Relaxed surfaces of AuYO2 (R-3m)

Miller indices refer to the conventional cell with roughly a = 3.5 Å, c = 18.2 Å. A slab's termination, or an adsorbate's site, needn't be the most stable one. Unless it was free, the lattice is the bulk crystal's, which may come from another functional.

A (01-12) slab (3 Au, 6 O and 3 Y atoms), relaxed in RPBE:
12
Lattice="3.6228 0 0 0 6.4511 0 0 0 22.567" pbc="T T F"
O 0 2.475 7.778
Y 1.811 1.403 8.429
Au 0 4.431 8.369
O 0 6.399 8.966
O 1.811 1.461 10.65
Y 0 0.174 11.284
Au 1.811 3.399 11.284
O 1.811 5.338 11.917
O 0 0.399 13.601
Y 1.811 5.396 14.138
Au 0 2.368 14.198
O 0 4.324 14.789

A (01-12) slab with O added as an adsorbate (6 Au, 13 O and 6 Y atoms), relaxed in RPBE with the first 14 atoms held:
25
Lattice="-7.2455 0 0 -3.6228 -6.4511 0 0 0 22.567" pbc="T T F"
O -7.246 -3.976 6.528
O -3.623 -3.976 6.528
Au -7.246 -2.02 7.119
Au -3.623 -2.02 7.119
Y -9.057 -5.048 7.179
Y -5.434 -5.048 7.179
O -7.246 -0.052 7.716
O -3.623 -0.052 7.716
O -9.057 -4.99 9.4
O -5.434 -4.99 9.4
Y -7.246 -6.277 10.034
Y -3.623 -6.277 10.034
Au -5.434 -3.052 10.034
Au -1.811 -3.052 10.034
O -5.44 -1.11 10.726
O -1.806 -1.11 10.726
O -3.622 -6.059 12.346
O -7.245 -5.896 12.281
Au -3.622 -4.155 12.878
Au -7.245 -3.953 12.965
Y -5.447 -0.848 12.995
Y -1.798 -0.848 12.995
O -3.623 -2.17 13.066
O -7.245 -2.005 13.591
O -3.622 -1.418 14.388

A (01-12) slab with O added as an adsorbate (6 Au, 13 O and 6 Y atoms), relaxed in RPBE with the first 14 atoms held:
25
Lattice="-7.2455 0 0 -3.6228 -6.4511 0 0 0 22.567" pbc="T T F"
O -7.246 -3.976 6.528
O -3.623 -3.976 6.528
Au -7.246 -2.02 7.119
Au -3.623 -2.02 7.119
Y -9.057 -5.048 7.179
Y -5.434 -5.048 7.179
O -7.246 -0.052 7.716
O -3.623 -0.052 7.716
O -9.057 -4.99 9.4
O -5.434 -4.99 9.4
Y -7.246 -6.277 10.034
Y -3.623 -6.277 10.034
Au -5.434 -3.052 10.034
Au -1.811 -3.052 10.034
O -5.434 -1.136 10.59
O -1.811 -1.068 10.738
O -10.591 -6.077 12.349
O -7.516 -6.078 12.354
Y -5.431 -1.316 12.816
Au -7.572 -4.119 12.991
Au -3.29 -4.12 12.99
Y -1.808 -0.6 13.002
O -5.429 -4.646 13.283
O -7.416 -2.131 13.463
O -3.447 -2.133 13.463

A (01-12) slab with O added as an adsorbate (6 Au, 13 O and 6 Y atoms), relaxed in RPBE with the first 14 atoms held:
25
Lattice="-7.2455 0 0 -3.6228 -6.4511 0 0 0 22.567" pbc="T T F"
O -7.246 -3.976 6.528
O -3.623 -3.976 6.528
Au -7.246 -2.02 7.119
Au -3.623 -2.02 7.119
Y -9.057 -5.048 7.179
Y -5.434 -5.048 7.179
O -7.246 -0.052 7.716
O -3.623 -0.052 7.716
O -9.057 -4.99 9.4
O -5.434 -4.99 9.4
Y -7.246 -6.277 10.034
Y -3.623 -6.277 10.034
Au -5.434 -3.052 10.034
Au -1.811 -3.052 10.034
O -5.434 -1.129 10.627
O -1.811 -1.076 10.738
O -7.436 -6.028 12.373
O -3.434 -6.031 12.374
Y -5.436 -1.472 12.85
Au -7.619 -4.062 12.983
Au -3.251 -4.063 12.984
Y -1.813 -0.653 12.963
O -5.44 -3.817 13.069
O -7.506 -2.098 13.517
O -3.366 -2.098 13.517

A (01-12) slab with O added as an adsorbate (6 Au, 13 O and 6 Y atoms), relaxed in RPBE with the first 14 atoms held:
25
Lattice="-7.2455 0 0 -3.6228 -6.4511 0 0 0 22.567" pbc="T T F"
O -7.246 -3.976 6.528
O -3.623 -3.976 6.528
Au -7.246 -2.02 7.119
Au -3.623 -2.02 7.119
Y -9.057 -5.048 7.179
Y -5.434 -5.048 7.179
O -7.246 -0.052 7.716
O -3.623 -0.052 7.716
O -9.057 -4.99 9.4
O -5.434 -4.99 9.4
Y -7.246 -6.277 10.034
Y -3.623 -6.277 10.034
Au -5.434 -3.052 10.034
Au -1.811 -3.052 10.034
O -5.445 -1.109 10.761
O -1.801 -1.11 10.761
O -3.624 -5.733 12.117
O -7.245 -6.103 12.418
Au -7.245 -4.112 12.851
Y -5.534 -0.821 13.062
Y -1.712 -0.822 13.062
O -7.244 -2.154 13.275
Au -3.624 -4.244 13.491
O -3.622 -2.254 13.631
O -3.625 -6.076 14.41

A (01-12) slab with O added as an adsorbate (6 Au, 13 O and 6 Y atoms), relaxed in RPBE with the first 14 atoms held:
25
Lattice="-7.2455 0 0 -3.6228 -6.4511 0 0 0 22.567" pbc="T T F"
O -7.246 -3.976 6.528
O -3.623 -3.976 6.528
Au -7.246 -2.02 7.119
Au -3.623 -2.02 7.119
Y -9.057 -5.048 7.179
Y -5.434 -5.048 7.179
O -7.246 -0.052 7.716
O -3.623 -0.052 7.716
O -9.057 -4.99 9.4
O -5.434 -4.99 9.4
Y -7.246 -6.277 10.034
Y -3.623 -6.277 10.034
Au -5.434 -3.052 10.034
Au -1.811 -3.052 10.034
O -5.49 -1.098 10.705
O -1.755 -1.098 10.704
O -7.245 -6.181 12.289
O -3.623 -5.701 12.488
Au -7.244 -4.201 12.709
Y -5.441 -1.025 13.01
Y -1.805 -1.024 13.01
Au -3.623 -3.711 13.074
O -7.246 -2.273 13.161
O -3.622 -6.287 13.898
O -3.622 -1.898 13.922

A (01-12) slab (6 Au, 12 O and 6 Y atoms), relaxed in RPBE with the first 14 atoms held:
24
Lattice="-7.2455 0 0 -3.6228 -6.4511 0 0 0 22.567" pbc="T T F"
O -7.246 -3.976 6.528
O -3.623 -3.976 6.528
Au -7.246 -2.02 7.119
Au -3.623 -2.02 7.119
Y -9.057 -5.048 7.179
Y -5.434 -5.048 7.179
O -7.246 -0.052 7.716
O -3.623 -0.052 7.716
O -9.057 -4.99 9.4
O -5.434 -4.99 9.4
Y -7.246 -6.277 10.034
Y -3.623 -6.277 10.034
Au -5.434 -3.052 10.034
Au -1.811 -3.052 10.034
O -5.434 -1.112 10.666
O -1.811 -1.114 10.666
O -7.244 -6.055 12.354
O -3.624 -6.055 12.352
Au -7.243 -4.086 12.948
Au -3.625 -4.086 12.949
Y -5.434 -1.057 12.889
Y -1.811 -1.058 12.888
O -7.245 -2.131 13.539
O -3.623 -2.131 13.539

A (01-12) slab with Cl added as an adsorbate (6 Au, 1 Cl, 12 O and 6 Y atoms, net moment 1 μB), relaxed in RPBE with the first 14 atoms held:
25
Lattice="-7.2455 0 0 -3.6228 -6.4511 0 0 0 22.567" pbc="T T F"
O -7.246 -3.976 6.528
O -3.623 -3.976 6.528
Au -7.246 -2.02 7.119
Au -3.623 -2.02 7.119
Y -9.057 -5.048 7.179
Y -5.434 -5.048 7.179
O -7.246 -0.052 7.716
O -3.623 -0.052 7.716
O -9.057 -4.99 9.4
O -5.434 -4.99 9.4
Y -7.246 -6.277 10.034
Y -3.623 -6.277 10.034
Au -5.434 -3.052 10.034
Au -1.811 -3.052 10.034
O -5.427 -1.124 10.67
O -1.811 -1.095 10.719
O -7.321 -5.977 12.321
O -3.513 -5.944 12.256
Au -7.374 -4 12.86
Y -5.432 -0.995 12.893
Au -3.537 -4.025 12.999
Y -1.789 -0.792 13.045
O -7.282 -2.058 13.416
O -3.575 -2.056 13.503
Cl -4.72 -5.39 15.02

A (01-12) slab with Cl added as an adsorbate (6 Au, 1 Cl, 12 O and 6 Y atoms, net moment 0.9 μB), relaxed in RPBE with the first 14 atoms held:
25
Lattice="-7.2455 0 0 -3.6228 -6.4511 0 0 0 22.567" pbc="T T F"
O -7.246 -3.976 6.528
O -3.623 -3.976 6.528
Au -7.246 -2.02 7.119
Au -3.623 -2.02 7.119
Y -9.057 -5.048 7.179
Y -5.434 -5.048 7.179
O -7.246 -0.052 7.716
O -3.623 -0.052 7.716
O -9.057 -4.99 9.4
O -5.434 -4.99 9.4
Y -7.246 -6.277 10.034
Y -3.623 -6.277 10.034
Au -5.434 -3.052 10.034
Au -1.811 -3.052 10.034
O -5.442 -1.103 10.712
O -1.803 -1.103 10.712
O -7.247 -5.839 12.221
O -3.623 -6.03 12.339
Au -3.624 -4.076 12.725
Au -7.247 -3.9 12.874
O -3.624 -2.149 13.008
Y -5.393 -0.831 13.039
Y -1.854 -0.831 13.04
O -7.246 -1.99 13.546
Cl -3.619 -0.193 15.199
